Relaxed structures: Fm-3m Au(111) on P-3m1 Pr2O2S(0001)

13 cells of Au(111) on 7 of Pr2O2S(0001), with [4-1-3] along [5-4-10]; the film is strained by +0.9% and +0.9% in the plane and −1.2% along its normal. The learned potential PET-MAD placed the film on the substrate, for up to three pairs of terminations. DFT then relaxed up to 6 Å on each side of the interface, with the rest of the substrate held and the rest of the film rigid, and the same atoms of each slab alone.

The interface (Au65O42Pr42S21), relaxed in r2SCAN+rVV10:
170
Lattice="-1.9985 10.3843 0 -7.9938 -6.9228 0 0 0 44.8" pbc="T T F"
O -7.999 -4.619 6.871
O -6 -1.157 6.871
O -2.003 -1.157 6.871
O -7.999 2.304 6.871
O -4.002 2.304 6.871
O -6 5.766 6.871
O -2.003 5.766 6.871
Pr -7.999 -2.31 7.457
Pr -4.002 -2.31 7.457
Pr -6.001 1.151 7.457
Pr -2.004 1.151 7.457
Pr -7.999 4.613 7.457
Pr -4.003 4.613 7.457
Pr -2.004 8.074 7.457
S -6 -3.46 9.439
S -7.998 0.001 9.439
S -4.002 0.001 9.439
S -0.005 0.001 9.439
S -6 3.462 9.439
S -2.003 3.462 9.439
S -4.002 6.924 9.439
Pr -8 -4.618 11.407
Pr -6.002 -1.156 11.407
Pr -2.005 -1.156 11.407
Pr -8 2.305 11.407
Pr -4.003 2.305 11.407
Pr -6.002 5.766 11.407
Pr -2.005 5.766 11.407
O -7.994 -2.308 12.059
O -3.997 -2.308 12.059
O -5.995 1.154 12.059
O -1.998 1.154 12.059
O -7.994 4.615 12.059
O -3.997 4.615 12.059
O -1.998 8.077 12.059
O -7.994 -4.615 13.833
O -5.995 -1.154 13.833
O -1.998 -1.154 13.833
O -7.994 2.308 13.833
O -3.997 2.308 13.833
O -5.995 5.769 13.833
O -1.998 5.769 13.833
Pr -7.994 -2.308 14.456
Pr -3.997 -2.308 14.456
Pr -5.995 1.154 14.456
Pr -1.998 1.154 14.456
Pr -7.994 4.615 14.456
Pr -3.997 4.615 14.456
Pr -1.998 8.077 14.456
S -5.995 -3.461 16.378
S -7.994 0 16.378
S -3.997 0 16.378
S 0 0 16.378
S -5.995 3.461 16.378
S -1.998 3.461 16.378
S -3.997 6.923 16.378
Pr -7.994 -4.615 18.301
Pr -5.995 -1.154 18.301
Pr -1.998 -1.154 18.301
Pr -7.994 2.308 18.301
Pr -3.997 2.308 18.301
Pr -5.995 5.769 18.301
Pr -1.998 5.769 18.301
O -7.994 -2.308 18.924
O -3.997 -2.308 18.924
O -5.995 1.154 18.924
O -1.998 1.154 18.924
O -7.994 4.615 18.924
O -3.997 4.615 18.924
O -1.998 8.077 18.924
O -7.994 -4.615 20.697
O -5.995 -1.154 20.697
O -1.998 -1.154 20.697
O -7.994 2.308 20.697
O -3.997 2.308 20.697
O -5.995 5.769 20.697
O -1.998 5.769 20.697
Pr -7.995 -2.307 21.322
Pr -3.997 -2.308 21.321
Pr -5.995 1.153 21.324
Pr -1.998 1.154 21.325
Pr -7.993 4.615 21.32
Pr -3.997 4.616 21.322
Pr -1.998 8.076 21.323
S -5.995 -3.459 23.23
S -8.001 -0.009 23.245
S -3.992 -0.014 23.241
S -9.979 3.462 23.24
S -6.003 3.46 23.237
S -2.005 3.478 23.246
S -3.997 6.922 23.242
Pr -5.996 5.763 25.129
Pr -8.008 -4.61 25.153
Pr -5.997 -1.147 25.162
Pr -1.986 -1.147 25.181
Pr -7.997 2.291 25.18
Pr -4.001 2.299 25.183
Pr -2.004 5.771 25.198
O -1.987 1.159 25.648
O -7.965 -2.31 25.722
O -4.001 -2.341 25.735
O -6.004 1.152 25.66
O -7.991 4.641 25.728
O -4.031 4.626 25.722
O -2.004 8.068 25.677
Au -4.164 -2.846 28.042
Au -7.872 5.076 28.038
Au -7.116 -2.591 28.097
Au -4.888 4.802 28.115
Au -5.396 -0.195 28.24
Au -8.299 0.078 28.227
Au -6.617 2.444 28.218
Au -9.567 2.715 28.22
Au -3.238 7.233 28.205
Au -2.479 -0.468 28.29
Au -0.811 1.917 28.252
Au -3.708 2.166 28.345
Au -2.002 4.579 28.285
Au -6.311 5.849 30.392
Au -7.181 -4.285 30.489
Au -2.633 -2.184 30.545
Au -5.54 -1.922 30.499
Au -7.985 3.456 30.535
Au -8.422 -1.617 30.57
Au -0.9 0.227 30.587
Au -3.849 0.485 30.612
Au -6.761 0.78 30.589
Au -2.12 2.912 30.607
Au -5.086 3.213 30.579
Au -3.389 5.586 30.563
Au -1.683 7.962 30.575
Au -7.349 -5.954 32.874
Au -5.658 -3.558 32.874
Au -8.579 -3.292 32.874
Au -3.967 -1.162 32.874
Au -6.888 -0.895 32.874
Au -2.276 1.235 32.874
Au -5.197 1.501 32.874
Au -8.118 1.767 32.874
Au -3.506 3.897 32.874
Au -6.427 4.164 32.874
Au -1.815 6.294 32.874
Au -4.736 6.56 32.874
Au -3.045 8.956 32.874
Au -4.118 -2.85 35.213
Au -7.039 -2.583 35.213
Au -2.427 -0.453 35.213
Au -5.348 -0.187 35.213
Au -8.269 0.079 35.213
Au -0.736 1.943 35.213
Au -3.657 2.209 35.213
Au -6.578 2.476 35.213
Au -9.499 2.742 35.213
Au -1.966 4.606 35.213
Au -4.887 4.872 35.213
Au -7.808 5.138 35.213
Au -3.196 7.268 35.213
Au -7.194 -4.268 37.605
Au -2.582 -2.138 37.605
Au -5.503 -1.871 37.605
Au -8.424 -1.605 37.605
Au -0.891 0.259 37.605
Au -3.812 0.525 37.605
Au -6.733 0.791 37.605
Au -2.121 2.921 37.605
Au -5.042 3.188 37.605
Au -7.963 3.454 37.605
Au -3.351 5.584 37.605
Au -6.272 5.85 37.605
Au -1.66 7.98 37.605

The strained slab of Fm-3m Au(111) alone (Au65), relaxed in r2SCAN+rVV10:
65
Lattice="-1.9985 10.3843 0 -7.9938 -6.9228 0 0 0 23.04" pbc="T T F"
Au -4.18 -2.88 6.843
Au -7.101 -2.614 6.843
Au -2.488 -0.484 6.844
Au -5.409 -0.218 6.844
Au -8.331 0.049 6.844
Au -0.797 1.912 6.843
Au -3.718 2.179 6.844
Au -6.639 2.446 6.844
Au -9.56 2.711 6.843
Au -2.028 4.575 6.843
Au -4.948 4.842 6.843
Au -7.87 5.108 6.843
Au -3.258 7.237 6.843
Au -7.245 -4.299 9.204
Au -2.633 -2.169 9.204
Au -5.554 -1.902 9.205
Au -8.474 -1.636 9.204
Au -0.942 0.228 9.204
Au -3.863 0.495 9.205
Au -6.784 0.76 9.204
Au -2.172 2.891 9.204
Au -5.093 3.157 9.204
Au -8.014 3.423 9.204
Au -3.401 5.553 9.205
Au -6.323 5.82 9.204
Au -1.711 7.949 9.205
Au -7.382 -5.978 11.524
Au -5.691 -3.581 11.524
Au -8.612 -3.315 11.524
Au -4 -1.185 11.524
Au -6.921 -0.919 11.524
Au -2.309 1.212 11.524
Au -5.23 1.478 11.524
Au -8.151 1.744 11.524
Au -3.539 3.874 11.524
Au -6.46 4.14 11.524
Au -1.848 6.271 11.524
Au -4.769 6.537 11.524
Au -3.078 8.933 11.524
Au -4.151 -2.873 13.863
Au -7.072 -2.607 13.863
Au -2.46 -0.476 13.863
Au -5.381 -0.21 13.863
Au -8.302 0.056 13.863
Au -0.769 1.92 13.863
Au -3.69 2.186 13.863
Au -6.611 2.452 13.863
Au -9.532 2.719 13.863
Au -1.999 4.583 13.863
Au -4.92 4.849 13.863
Au -7.841 5.115 13.863
Au -3.229 7.245 13.863
Au -7.227 -4.291 16.255
Au -2.615 -2.161 16.255
Au -5.536 -1.895 16.255
Au -8.457 -1.628 16.255
Au -0.924 0.236 16.255
Au -3.845 0.502 16.255
Au -6.766 0.768 16.255
Au -2.154 2.898 16.255
Au -5.075 3.165 16.255
Au -7.995 3.431 16.255
Au -3.384 5.561 16.255
Au -6.304 5.827 16.255
Au -1.693 7.957 16.255
